Relaxed point defects in BiCuOSe (P4/nmm)

Each is one defect in a periodic cell, named by the atoms that it adds and removes. Nearby atoms may have rearranged, and its site needn't be the most stable one. Unless it was free, the lattice is the bulk crystal's, which may come from another functional.

One O vacancy (Bi16Cu16O15Se16), loosely relaxed in r2SCAN:
63
Lattice="-7.8329 -7.8329 0 7.8329 -7.8329 0 0 -7.8329 9.0352" pbc="T T T"
Cu -4.864 -10.775 0.014
Cu 2.979 -10.772 0.029
Cu -2.949 -8.817 0.014
Cu 0.968 -8.811 0.033
Cu -0.982 -6.851 0.016
Cu -2.953 -4.901 0.016
Cu 0.967 -4.9 0.038
Se -0.947 -12.771 1.557
Se 2.931 -12.728 1.563
Se -4.899 -8.817 1.559
Se -0.975 -8.839 1.567
Se 2.96 -8.794 1.555
Se 6.885 -8.765 1.559
Se -0.978 -4.861 1.564
Se 2.959 -4.909 1.558
Bi -2.954 -14.687 3.276
Bi 0.936 -14.69 3.267
Bi -6.855 -10.761 3.256
Bi -2.946 -10.781 3.266
Bi 0.971 -10.781 3.259
Bi 4.887 -10.757 3.263
Bi 0.95 -6.856 3.255
Bi -3.105 -6.849 3.326
O -0.965 -18.585 4.501
O 0.968 -16.659 4.533
O -2.93 -16.645 4.542
O -0.977 -14.688 4.525
O -2.934 -12.732 4.543
O 0.956 -12.718 4.529
O 4.927 -12.686 4.518
O -4.898 -10.775 4.504
O -0.973 -10.782 4.501
O 2.935 -10.776 4.495
O -2.922 -8.853 4.526
O 0.98 -8.808 4.516
O -1.011 -6.855 4.482
O 2.93 -6.858 4.504
O 0.978 -4.902 4.516
Bi 2.933 -12.783 5.74
Bi 6.85 -12.739 5.748
Bi -0.987 -8.803 5.745
Bi -0.978 -16.652 5.788
Bi 2.938 -16.637 5.766
Bi -4.907 -12.738 5.76
Bi -0.984 -12.719 5.786
Bi 2.929 -8.828 5.76
Se 4.921 -14.686 7.445
Se -2.909 -18.612 7.479
Se 1.041 -18.583 7.483
Se -6.847 -14.693 7.465
Se -2.933 -14.688 7.496
Se 0.99 -14.686 7.484
Se -2.917 -10.765 7.48
Se 1.028 -10.792 7.48
Cu 0.958 -20.571 9.013
Cu -0.96 -18.588 9.017
Cu 4.892 -16.631 9.024
Cu -4.893 -14.689 9.029
Cu 2.937 -14.685 9.01
Cu 6.823 -14.685 8.999
Cu 4.886 -12.739 9.025
Cu -0.959 -10.776 9.019
Cu 0.963 -8.815 9.019

One O vacancy (Bi16Cu16O15Se16), loosely relaxed in HSE06:
63
Lattice="-7.8329 -7.8329 0 7.8329 -7.8329 0 0 -7.8329 9.0352" pbc="T T T"
Cu -4.86 -10.775 0.012
Cu 2.981 -10.769 0.024
Cu -2.952 -8.817 0.017
Cu 0.964 -8.808 0.038
Cu -0.979 -6.852 0.028
Cu -2.954 -4.899 0.019
Cu 0.965 -4.903 0.04
Se -0.942 -12.782 1.579
Se 2.93 -12.729 1.595
Se -4.9 -8.811 1.593
Se -0.977 -8.85 1.598
Se 2.961 -8.79 1.582
Se 6.891 -8.755 1.581
Se -0.979 -4.853 1.594
Se 2.961 -4.914 1.583
Bi -2.969 -14.689 3.283
Bi 0.905 -14.688 3.259
Bi -6.861 -10.758 3.269
Bi -2.948 -10.777 3.277
Bi 0.97 -10.784 3.269
Bi 4.886 -10.763 3.276
Bi -3.106 -6.851 3.326
Bi 0.938 -6.857 3.265
O -0.965 -18.587 4.506
O -2.936 -16.646 4.543
O 0.97 -16.65 4.531
O -0.985 -14.69 4.52
O -2.936 -12.732 4.542
O 0.959 -12.724 4.527
O 4.924 -12.688 4.523
O -4.898 -10.771 4.51
O -0.971 -10.784 4.505
O 2.935 -10.777 4.504
O -2.923 -8.852 4.529
O 0.979 -8.811 4.517
O -1.012 -6.856 4.489
O 2.924 -6.857 4.507
O 0.979 -4.901 4.517
Bi 2.934 -12.775 5.743
Bi 6.852 -12.742 5.741
Bi -0.984 -8.8 5.741
Bi -0.975 -16.655 5.775
Bi 2.936 -16.645 5.769
Bi -4.905 -12.738 5.757
Bi -0.978 -12.721 5.774
Bi 2.927 -8.825 5.756
Se -2.911 -18.609 7.45
Se -6.836 -14.69 7.432
Se 4.921 -14.687 7.409
Se 1.033 -10.8 7.448
Se 1.041 -18.575 7.451
Se -2.926 -14.688 7.47
Se 0.987 -14.686 7.452
Se -2.916 -10.766 7.45
Cu 0.963 -20.568 9.006
Cu -0.956 -18.589 9.016
Cu 4.89 -16.63 9.019
Cu -4.886 -14.687 9.03
Cu 2.941 -14.686 9.002
Cu 6.837 -14.685 8.981
Cu 4.885 -12.742 9.019
Cu -0.953 -10.776 9.016
Cu 0.968 -8.816 9.008
